Relaxed structures from a DFT study of Co on Si's site at the Frank partial of interstitial type in Si (Fd-3m)

They can include metastable forms and reference structures, such as a clean host or a free molecule. Learned potentials proposed many of the starting structures, and made any amorphous part.

The defect in the dipole's cell (CoSi623, net moment 1 μB), relaxed in r2SCAN:
624
Lattice="20.0514 -20.3168 -0.0005 20.2121 20.3168 -0.0013 0 0 15.3992" pbc="T T T"
Si 25.357 -12.392 0.018
Si 18.65 -9.761 0.022
Si 14.118 -9.171 0.012
Si 20.899 -9.01 0.037
Si 14.137 -6.776 0.046
Si 30.032 6.456 0.008
Si 25.572 6.78 0.038
Si 18.798 9.022 0.035
Si 25.584 9.173 0.002
Si 21.046 9.771 0.015
Si 14.331 12.403 0.018
Si 16.606 12.976 -0.001
Si 25.375 -10.048 0.051
Si 27.658 -9.518 0.091
Si 27.658 -7.135 0.098
Si 20.926 -6.659 0.072
Si 29.92 -6.557 0.103
Si 23.205 -5.969 0.085
Si 16.372 -5.9 0.066
Si 29.945 -4.162 0.12
Si 23.253 -3.594 0.119
Si 16.386 -3.519 0.113
Si 25.538 -2.881 0.131
Si 11.8 -2.814 0.121
Si 18.667 -2.738 0.118
Si 21.046 2.75 0.115
Si 27.903 2.811 0.082
Si 23.327 3.528 0.103
Si 16.454 3.603 0.13
Si 23.335 5.909 0.059
Si 16.496 5.979 0.092
Si 9.776 6.561 0.125
Si 18.776 6.67 0.071
Si 12.041 7.143 0.11
Si 12.037 9.526 0.09
Si 14.321 10.058 0.053
Si 25.486 -0.463 0.207
Si 18.72 -0.366 0.181
Si 20.999 0.378 0.174
Si 14.167 2.894 0.16
Si 9.756 4.163 0.173
Si 27.724 0.334 0.273
Si 14.176 0.472 0.274
Si 11.914 -0.296 0.426
Si 8.293 -1.34 1.477
Co 30.877 1.256 1.504
Si 6.005 -1.138 1.605
Si 33.588 -1.017 1.714
Si 5.94 1.124 1.661
Si 33.137 1.26 1.692
Si 3.828 1.954 1.748
Si 22.076 18.349 1.741
Si 19.713 -19.146 1.763
Si 6.385 -4.772 1.844
Si 8.502 -3.636 1.843
Si 35.728 -1.869 1.778
Si 37.772 1.978 1.75
Si 22.124 16.007 1.84
Si 19.929 19.161 1.764
Si 24.115 -16.063 1.875
Si 17.559 -15.996 1.853
Si 19.754 -15.201 1.866
Si 26.441 -13.252 1.942
Si 13.087 -13.2 1.89
Si 19.757 -12.868 1.905
Si 15.269 -12.229 1.903
Si 21.994 -12.135 1.922
Si 15.279 -9.872 1.934
Si 10.813 -9.579 1.899
Si 17.506 -9.016 1.95
Si 10.859 -7.198 1.892
Si 33.314 -4.728 1.896
Si 35.591 -4.192 1.875
Si 31.342 3.456 1.917
Si 6.359 4.738 1.899
Si 33.336 4.794 1.872
Si 28.857 7.186 1.896
Si 22.197 9.03 1.942
Si 28.9 9.573 1.893
Si 24.426 9.885 1.923
Si 17.701 12.159 1.918
Si 24.431 12.243 1.888
Si 19.935 12.887 1.898
Si 26.616 13.217 1.869
Si 13.246 13.263 1.943
Si 19.927 15.22 1.858
Si 28.739 -10.439 2.019
Si 22.024 -9.796 1.958
Si 24.303 -9.161 1.977
Si 30.996 -7.489 2.018
Si 24.338 -6.788 2.004
Si 17.525 -6.654 1.987
Si 26.627 -6.152 2.021
Si 12.98 -6.033 1.973
Si 19.788 -5.879 2
Si 26.704 -3.72 2.04
Si 12.969 -3.595 2.035
Si 19.823 -3.515 2.037
Si 29.003 -3.021 2.04
Si 22.114 -2.785 2.048
Si 15.231 -2.736 2.045
Si 24.494 2.746 2.031
Si 19.89 3.529 2.036
Si 26.76 3.598 2.016
Si 19.919 5.894 1.998
Si 26.732 6.035 1.963
Si 13.107 6.208 2.039
Si 22.183 6.668 1.979
Si 15.388 6.827 2.013
Si 8.693 7.497 2.034
Si 15.409 9.19 1.979
Si 17.683 9.822 1.956
Si 10.953 10.447 2.017
Si 29.079 -0.466 2.113
Si 22.151 -0.409 2.106
Si 24.426 0.349 2.143
Si 17.577 0.422 2.113
Si 17.601 2.798 2.057
Si 10.791 3.156 2.133
Si 13.07 3.8 2.076
Si 15.308 -0.34 2.171
Si 10.872 0.717 2.426
Si 8.818 -0.068 3.339
Si 31.066 0.293 3.429
Si 34.533 1.931 3.498
Si 5.026 -1.929 3.551
Si 36.715 1.184 3.638
Si 7.141 1.594 3.582
Si 20.734 -18.342 3.69
Si 32.501 -1.59 3.683
Si 2.87 -1.16 3.656
Si 36.818 -1.127 3.675
Si 2.823 1.154 3.671
Si 18.904 18.362 3.685
Si 20.829 -16 3.785
Si 23.046 -15.262 3.802
Si 16.477 -15.227 3.789
Si 16.436 -12.905 3.822
Si 23.079 -12.947 3.843
Si 18.648 -12.095 3.834
Si 11.959 -10.229 3.828
Si 9.708 -6.544 3.807
Si 5.179 -4.22 3.759
Si 9.726 -4.152 3.79
Si 32.246 -3.885 3.835
Si 7.441 3.879 3.821
Si 30.035 4.133 3.789
Si 34.528 4.222 3.785
Si 30.013 6.536 3.805
Si 32.13 7.724 3.814
Si 25.585 9.174 3.849
Si 27.748 10.237 3.817
Si 21.049 12.112 3.825
Si 27.788 12.604 3.797
Si 23.262 12.919 3.809
Si 16.608 12.973 3.834
Si 23.221 15.241 3.769
Si 16.628 15.292 3.788
Si 18.848 16.019 3.777
Si 25.359 -12.388 3.867
Si 25.378 -10.043 3.899
Si 18.657 -9.754 3.87
Si 27.661 -9.511 3.938
Si 14.121 -9.162 3.86
Si 20.907 -9.003 3.886
Si 27.659 -7.124 3.945
Si 14.138 -6.771 3.895
Si 20.937 -6.65 3.919
Si 29.915 -6.529 3.943
Si 23.22 -5.958 3.933
Si 16.373 -5.897 3.915
Si 27.953 2.837 3.949
Si 23.331 3.529 3.947
Si 23.336 5.91 3.906
Si 16.496 5.98 3.941
Si 18.776 6.67 3.92
Si 25.572 6.781 3.883
Si 18.798 9.022 3.883
Si 12.036 9.527 3.939
Si 21.047 9.771 3.864
Si 14.321 10.057 3.901
Si 14.333 12.401 3.864
Si 29.932 -4.118 3.963
Si 23.275 -3.582 3.962
Si 16.388 -3.516 3.962
Si 25.574 -2.874 3.976
Si 11.799 -2.814 3.97
Si 18.669 -2.736 3.966
Si 18.723 -0.365 4.028
Si 21.003 0.378 4.019
Si 21.049 2.75 3.962
Si 14.166 2.894 4.01
Si 16.454 3.603 3.979
Si 9.755 4.163 4.023
Si 9.775 6.561 3.975
Si 12.04 7.144 3.96
Si 25.647 -0.461 4.052
Si 27.969 0.33 4.135
Si 14.175 0.472 4.123
Si 11.911 -0.296 4.276
Si 8.291 -1.339 5.327
Si 6.003 -1.139 5.455
Si 5.936 1.122 5.512
Si 33.764 1.17 5.512
Si 31.495 1.442 5.458
Si 19.7 -19.143 5.601
Si 35.854 -1.944 5.612
Si 33.755 -1.095 5.569
Si 3.825 1.954 5.598
Si 37.755 1.983 5.58
Si 22.07 18.351 5.588
Si 19.919 19.161 5.608
Si 24.114 -16.063 5.724
Si 17.564 -15.994 5.707
Si 19.758 -15.204 5.718
Si 13.097 -13.185 5.736
Si 10.857 -7.194 5.743
Si 6.385 -4.772 5.693
Si 35.63 -4.243 5.726
Si 8.501 -3.636 5.692
Si 31.221 3.718 5.741
Si 6.359 4.739 5.749
Si 33.339 4.813 5.715
Si 28.855 7.196 5.74
Si 28.897 9.58 5.74
Si 24.432 12.243 5.737
Si 19.937 12.886 5.746
Si 26.616 13.217 5.718
Si 19.929 15.218 5.705
Si 22.124 16.009 5.688
Si 26.441 -13.251 5.791
Si 19.756 -12.871 5.755
Si 15.277 -12.217 5.751
Si 21.991 -12.142 5.771
Si 15.283 -9.863 5.782
Si 22.016 -9.806 5.808
Si 10.812 -9.573 5.75
Si 24.291 -9.177 5.827
Si 17.511 -9.01 5.798
Si 17.529 -6.649 5.835
Si 12.98 -6.031 5.823
Si 19.794 -5.874 5.847
Si 33.338 -4.735 5.755
Si 19.92 5.894 5.846
Si 26.73 6.044 5.812
Si 22.184 6.668 5.827
Si 22.197 9.03 5.791
Si 15.409 9.19 5.827
Si 17.683 9.825 5.803
Si 24.427 9.885 5.771
Si 17.7 12.163 5.762
Si 13.252 13.257 5.79
Si 28.74 -10.435 5.867
Si 30.997 -7.476 5.86
Si 24.317 -6.812 5.856
Si 26.597 -6.194 5.876
Si 26.642 -3.785 5.903
Si 12.969 -3.594 5.885
Si 19.831 -3.51 5.883
Si 28.92 -3.138 5.944
Si 22.125 -2.781 5.89
Si 15.231 -2.735 5.894
Si 22.18 -0.405 5.93
Si 17.602 2.798 5.905
Si 24.496 2.751 5.873
Si 19.892 3.529 5.883
Si 26.756 3.61 5.859
Si 13.07 3.799 5.925
Si 13.107 6.207 5.888
Si 15.388 6.826 5.862
Si 8.693 7.5 5.883
Si 10.953 10.455 5.862
Si 15.308 -0.34 6.019
Si 17.578 0.422 5.959
Si 24.471 0.353 5.955
Si 10.79 3.155 5.982
Si 28.866 -0.696 6.212
Si 10.867 0.717 6.277
Si 8.811 -0.068 7.191
Si 30.884 0.065 7.207
Si 5.024 -1.932 7.402
Si 7.13 1.593 7.436
Si 20.722 -18.345 7.538
Si 32.556 -1.588 7.478
Si 2.867 -1.161 7.505
Si 36.842 -1.14 7.541
Si 2.814 1.153 7.519
Si 36.827 1.174 7.536
Si 34.688 1.959 7.47
Si 18.926 18.355 7.548
Si 20.829 -16.003 7.637
Si 16.478 -15.218 7.638
Si 5.181 -4.223 7.61
Si 9.725 -4.151 7.642
Si 34.524 4.247 7.636
Si 27.787 12.606 7.648
Si 23.222 15.24 7.618
Si 18.86 16.012 7.631
Si 23.046 -15.266 7.654
Si 23.078 -12.951 7.694
Si 16.439 -12.897 7.673
Si 25.357 -12.393 7.717
Si 18.65 -12.094 7.684
Si 11.959 -10.227 7.677
Si 25.374 -10.049 7.75
Si 18.655 -9.754 7.721
Si 14.121 -9.16 7.71
Si 20.903 -9.006 7.736
Si 14.138 -6.769 7.745
Si 9.708 -6.542 7.658
Si 32.254 -3.875 7.67
Si 7.439 3.878 7.671
Si 29.964 4.187 7.667
Si 29.99 6.57 7.672
Si 25.571 6.784 7.734
Si 32.128 7.727 7.661
Si 18.799 9.023 7.731
Si 25.584 9.177 7.7
Si 21.048 9.771 7.713
Si 27.747 10.239 7.669
Si 21.05 12.112 7.674
Si 14.336 12.397 7.716
Si 23.264 12.918 7.658
Si 16.614 12.959 7.69
Si 16.645 15.272 7.653
Si 27.658 -9.519 7.79
Si 27.657 -7.136 7.799
Si 20.929 -6.655 7.77
Si 29.92 -6.554 7.805
Si 23.208 -5.967 7.785
Si 16.375 -5.896 7.764
Si 29.94 -4.157 7.839
Si 23.255 -3.591 7.817
Si 16.39 -3.516 7.81
Si 25.542 -2.883 7.836
Si 11.799 -2.814 7.82
Si 18.671 -2.736 7.812
Si 21.05 2.751 7.808
Si 27.906 2.83 7.802
Si 23.33 3.528 7.794
Si 16.455 3.603 7.827
Si 23.336 5.91 7.754
Si 16.497 5.979 7.789
Si 9.774 6.56 7.824
Si 18.776 6.671 7.768
Si 12.039 7.144 7.807
Si 12.035 9.528 7.785
Si 14.321 10.054 7.751
Si 25.542 -0.46 7.936
Si 18.732 -0.364 7.867
Si 21.017 0.378 7.852
Si 14.166 2.894 7.859
Si 9.754 4.162 7.872
Si 14.174 0.472 7.971
Si 11.911 -0.296 8.124
Si 27.802 0.309 8.064
Si 8.284 -1.341 9.179
Si 31.384 1.352 9.188
Si 5.995 -1.139 9.307
Si 33.669 1.152 9.345
Si 33.737 -1.109 9.412
Si 5.921 1.122 9.366
Si 22.08 18.348 9.445
Si 19.737 -19.147 9.48
Si 6.385 -4.778 9.547
Si 8.5 -3.637 9.544
Si 35.844 -1.945 9.465
Si 3.804 1.951 9.456
Si 37.807 1.984 9.478
Si 22.13 16.006 9.54
Si 19.934 19.159 9.47
Si 24.112 -16.068 9.577
Si 17.564 -15.991 9.557
Si 19.758 -15.203 9.568
Si 26.438 -13.255 9.641
Si 13.084 -13.203 9.583
Si 19.756 -12.872 9.606
Si 15.267 -12.228 9.6
Si 21.989 -12.145 9.622
Si 15.276 -9.871 9.632
Si 10.812 -9.574 9.601
Si 17.505 -9.016 9.649
Si 10.858 -7.195 9.594
Si 33.331 -4.736 9.597
Si 35.624 -4.246 9.574
Si 31.196 3.648 9.553
Si 6.357 4.735 9.599
Si 33.309 4.788 9.562
Si 28.841 7.214 9.606
Si 22.197 9.031 9.642
Si 28.891 9.59 9.601
Si 24.427 9.887 9.624
Si 17.705 12.154 9.618
Si 24.431 12.244 9.589
Si 19.939 12.883 9.598
Si 26.62 13.209 9.575
Si 13.251 13.255 9.639
Si 19.936 15.214 9.559
Si 28.739 -10.443 9.718
Si 22.012 -9.809 9.658
Si 24.287 -9.183 9.677
Si 31 -7.496 9.717
Si 24.309 -6.82 9.707
Si 17.522 -6.655 9.685
Si 26.588 -6.204 9.726
Si 12.98 -6.031 9.673
Si 19.785 -5.881 9.698
Si 12.97 -3.594 9.734
Si 19.818 -3.517 9.735
Si 22.106 -2.787 9.744
Si 15.232 -2.736 9.743
Si 24.475 2.748 9.73
Si 19.891 3.531 9.731
Si 26.735 3.606 9.719
Si 19.92 5.896 9.696
Si 26.723 6.044 9.665
Si 13.107 6.208 9.736
Si 22.184 6.669 9.677
Si 15.389 6.824 9.712
Si 8.691 7.494 9.734
Si 15.411 9.187 9.677
Si 17.685 9.818 9.656
Si 10.954 10.442 9.715
Si 26.626 -3.797 9.753
Si 28.903 -3.157 9.796
Si 22.133 -0.41 9.794
Si 17.58 0.422 9.802
Si 24.399 0.351 9.833
Si 17.601 2.799 9.754
Si 10.79 3.155 9.832
Si 13.07 3.799 9.774
Si 15.31 -0.34 9.864
Si 28.822 -0.719 10.067
Si 10.871 0.716 10.126
Si 8.816 -0.067 11.037
Si 30.849 0.066 11.038
Si 5.02 -1.93 11.258
Si 32.525 -1.589 11.32
Si 7.137 1.594 11.278
Si 34.611 1.938 11.31
Si 20.713 -18.347 11.427
Si 2.862 -1.161 11.367
Si 36.833 -1.141 11.391
Si 2.807 1.153 11.392
Si 36.77 1.172 11.382
Si 18.919 18.356 11.4
Si 20.825 -16.005 11.49
Si 23.043 -15.268 11.504
Si 16.465 -15.228 11.484
Si 23.075 -12.954 11.545
Si 16.43 -12.906 11.521
Si 18.642 -12.1 11.534
Si 11.958 -10.235 11.527
Si 9.709 -6.546 11.511
Si 5.178 -4.22 11.462
Si 9.727 -4.153 11.492
Si 32.245 -3.879 11.515
Si 7.441 3.878 11.52
Si 29.971 4.152 11.499
Si 34.509 4.231 11.478
Si 29.998 6.543 11.514
Si 32.125 7.717 11.51
Si 27.754 10.225 11.539
Si 21.048 12.112 11.528
Si 27.792 12.596 11.51
Si 23.262 12.919 11.511
Si 16.614 12.959 11.54
Si 23.221 15.241 11.474
Si 16.644 15.273 11.5
Si 18.858 16.013 11.479
Si 25.354 -12.396 11.568
Si 25.37 -10.053 11.6
Si 18.65 -9.759 11.57
Si 27.655 -9.524 11.639
Si 14.118 -9.165 11.561
Si 20.898 -9.012 11.586
Si 27.651 -7.144 11.649
Si 14.136 -6.773 11.595
Si 20.923 -6.661 11.62
Si 23.201 -5.974 11.634
Si 16.371 -5.899 11.615
Si 27.9 2.813 11.649
Si 23.318 3.533 11.648
Si 23.333 5.913 11.608
Si 16.497 5.979 11.641
Si 18.776 6.671 11.621
Si 25.57 6.786 11.588
Si 18.798 9.023 11.586
Si 25.584 9.176 11.553
Si 12.037 9.523 11.638
Si 21.048 9.77 11.565
Si 14.323 10.051 11.599
Si 14.338 12.393 11.562
Si 29.916 -6.565 11.653
Si 29.931 -4.173 11.686
Si 23.243 -3.598 11.666
Si 16.386 -3.518 11.662
Si 25.527 -2.894 11.685
Si 11.801 -2.815 11.67
Si 18.665 -2.738 11.665
Si 18.71 -0.365 11.722
Si 20.982 0.379 11.709
Si 21.04 2.752 11.661
Si 14.168 2.894 11.708
Si 16.456 3.603 11.678
Si 9.755 4.161 11.723
Si 9.775 6.559 11.674
Si 12.04 7.141 11.658
Si 25.514 -0.471 11.783
Si 14.179 0.472 11.82
Si 27.771 0.286 11.916
Si 11.915 -0.296 11.973
Si 8.294 -1.339 13.026
Si 31.314 1.299 13.06
Si 6.006 -1.139 13.155
Si 5.943 1.123 13.213
Si 33.608 1.15 13.214
Si 19.664 -19.144 13.348
Si 35.825 -1.94 13.313
Si 33.715 -1.111 13.256
Si 3.832 1.954 13.303
Si 22.06 18.353 13.302
Si 19.907 19.161 13.332
Si 24.115 -16.063 13.426
Si 17.549 -16 13.405
Si 19.747 -15.21 13.417
Si 13.081 -13.216 13.431
Si 15.262 -12.234 13.45
Si 10.858 -7.202 13.445
Si 6.385 -4.771 13.395
Si 33.336 -4.743 13.433
Si 35.624 -4.242 13.418
Si 8.502 -3.635 13.393
Si 37.706 1.974 13.355
Si 31.202 3.604 13.386
Si 6.359 4.738 13.449
Si 33.305 4.774 13.409
Si 24.431 12.243 13.439
Si 26.615 13.218 13.422
Si 19.926 15.219 13.413
Si 22.121 16.01 13.393
Si 26.441 -13.253 13.492
Si 19.747 -12.878 13.456
Si 21.982 -12.15 13.472
Si 15.275 -9.876 13.482
Si 22.006 -9.815 13.508
Si 10.813 -9.585 13.453
Si 24.28 -9.19 13.527
Si 17.503 -9.019 13.499
Si 17.521 -6.657 13.536
Si 12.98 -6.035 13.524
Si 19.784 -5.882 13.55
Si 19.919 5.893 13.548
Si 26.728 6.038 13.515
Si 22.182 6.668 13.53
Si 28.876 7.148 13.479
Si 22.196 9.03 13.493
Si 15.409 9.191 13.529
Si 28.908 9.548 13.466
Si 17.683 9.825 13.509
Si 24.426 9.885 13.475
Si 17.699 12.164 13.475
Si 19.935 12.887 13.45
Si 13.253 13.251 13.483
Si 28.74 -10.44 13.569
Si 31.001 -7.495 13.567
Si 24.301 -6.829 13.556
Si 26.578 -6.216 13.576
Si 26.61 -3.816 13.598
Si 12.969 -3.597 13.585
Si 19.817 -3.518 13.586
Si 28.878 -3.179 13.629
Si 22.105 -2.787 13.596
Si 15.231 -2.737 13.595
Si 22.114 -0.41 13.639
Si 24.472 2.749 13.577
Si 17.6 2.798 13.607
Si 19.89 3.529 13.586
Si 26.734 3.61 13.559
Si 13.071 3.799 13.625
Si 13.108 6.207 13.588
Si 15.389 6.826 13.563
Si 8.693 7.496 13.584
Si 10.955 10.443 13.565
Si 15.308 -0.341 13.719
Si 17.577 0.421 13.662
Si 24.37 0.354 13.668
Si 10.792 3.155 13.682
Si 28.817 -0.755 13.872
Si 10.875 0.717 13.975
Si 8.821 -0.069 14.888
Si 30.78 0.006 14.945
Si 5.027 -1.929 15.102
Si 7.146 1.595 15.132
Si 20.734 -18.344 15.247
Si 32.49 -1.607 15.152
Si 2.872 -1.159 15.208
Si 2.823 1.153 15.223
Si 34.441 1.917 15.244
Si 20.827 -16.002 15.337
Si 16.46 -15.237 15.334
Si 5.178 -4.219 15.31
Si 9.727 -4.152 15.34
Si 32.256 -3.893 15.348
Si 36.787 -1.135 15.255
Si 36.646 1.174 15.277
Si 34.501 4.221 15.329
Si 27.788 12.603 15.349
Si 23.221 15.241 15.32
Si 18.844 16.02 15.334
Si 18.883 18.364 15.261
Si 23.044 -15.264 15.353
Si 16.424 -12.913 15.371
Si 23.077 -12.95 15.393
Si 18.639 -12.103 15.384
Si 11.958 -10.247 15.378
Si 9.708 -6.544 15.357
Si 7.443 3.88 15.37
Si 30.052 3.998 15.396
Si 32.126 7.698 15.364
Si 27.748 10.235 15.373
Si 21.048 12.112 15.377
Si 23.261 12.919 15.359
Si 16.624 15.296 15.363
